Relaxed structures: In0.125Ga0.875As/Al0.0625Ga0.9375As0.625P0.375 on GaAs(001)

Each layer is strained to the substrate's lattice, and an alloy is one quasirandom cell.

A superlattice of the two layers (Al2As37Ga42In4P11), relaxed in r2SCAN:
96
Lattice="7.9917 0 0 0 7.9917 0 0 0 33.7602" pbc="T T T"
Ga 0.036 4.021 0.666
Ga 3.961 4.053 0.709
Ga 3.954 7.932 0.71
In 0.034 7.976 0.677
As 6.006 4.096 2.049
As 5.906 7.888 2.137
As 1.988 4.005 2.171
As 2.077 7.987 2.259
Ga 2.014 2.017 3.628
In 5.981 2.019 3.592
Ga 2.002 5.978 3.636
Ga 5.986 5.973 3.61
As 7.985 5.991 5.046
As 0.083 1.998 5.111
As 3.915 2.006 5.132
As 4.001 5.976 5.053
Ga 0.013 4.007 6.497
Ga 3.985 4.008 6.494
Ga 0.012 7.978 6.496
Ga 3.984 7.973 6.494
As 5.993 -0.001 7.908
As 2.013 4.008 7.909
As 5.981 3.994 7.889
As 1.999 7.98 7.929
Ga 2.014 2.011 9.325
Ga 5.978 2.01 9.322
Ga 2.012 5.981 9.324
Ga 5.976 5.98 9.318
As 7.991 2.084 10.703
As 0.007 5.91 10.682
As 3.998 1.993 10.781
As 3.984 5.995 10.761
Ga 0.016 4.012 12.191
Ga 3.987 4.007 12.191
In 0.016 7.98 12.214
Ga 3.983 7.977 12.206
As 2.005 3.993 13.644
As 5.996 4.08 13.583
As 2.096 0.008 13.745
As 5.897 7.902 13.685
Ga 2.022 2.025 15.123
Ga 2.027 5.972 15.102
Ga 5.967 5.964 15.134
In 5.984 2.024 15.154
As 0.02 5.995 16.51
As 0.117 2.003 16.63
As 3.977 5.968 16.578
As 3.893 2.018 16.666
Ga 0.069 4.035 17.984
Ga 3.928 4.013 18.046
Al 0.07 7.962 17.979
Ga 3.929 7.972 18.01
As 6.011 4.008 19.35
As 6.006 7.979 19.332
P 1.98 4.025 19.397
P 1.987 7.961 19.382
Ga 1.954 1.996 20.677
Ga 6.041 1.995 20.73
Ga 1.994 5.995 20.742
Ga 5.998 5.996 20.772
P 0.012 1.996 22.06
As 3.987 1.999 22.072
P 0.005 5.996 22.072
P 3.991 5.994 22.069
Ga 0.004 0 23.38
Ga 0.004 3.996 23.38
Ga 3.993 4.05 23.431
Ga 3.993 7.939 23.431
As 1.982 4.012 24.815
As 6.01 4.01 24.82
As 1.98 7.977 24.812
As 6.012 7.978 24.817
Ga 1.992 1.997 26.193
Ga 5.999 1.997 26.212
Ga 1.943 5.996 26.242
Ga 6.051 5.996 26.258
As 0.011 1.994 27.623
As 3.984 1.989 27.604
P 0.014 5.998 27.624
As 3.984 6.003 27.606
Ga 3.949 0 29.034
Ga 0.042 4.045 28.98
Ga 3.947 3.995 28.993
Al 0.043 7.943 28.995
P 2.001 4.003 30.333
As 5.984 4.009 30.347
P 1.983 7.983 30.373
As 6.005 7.977 30.388
Ga 1.959 2.018 31.668
Ga 2.011 5.973 31.686
Ga 6.031 2.018 31.753
Ga 5.969 5.973 31.797
P 0.022 2.097 33.039
P 0.034 5.899 33.001
As 3.972 1.999 33.108
P 3.949 5.99 33.089
